Relaxed crystal structures

MgNiGe2O6 (R3), relaxed in HSE06:
{"group": "R3", "cell": {"a": 4.924, "c": 13.753}, "sites": [["Mg", "3a", 0, 0, 0.359], ["Ni", "3a", 0, 0, 0.6461], ["Ge", "3a", 0, 0, 0.1552], ["Ge", "3a", 0, 0, 0.8478], ["O", "9b", 0.3154, 0.0231, 0.2449], ["O", "9b", 0.6845, 0.9759, 0.7579]]}
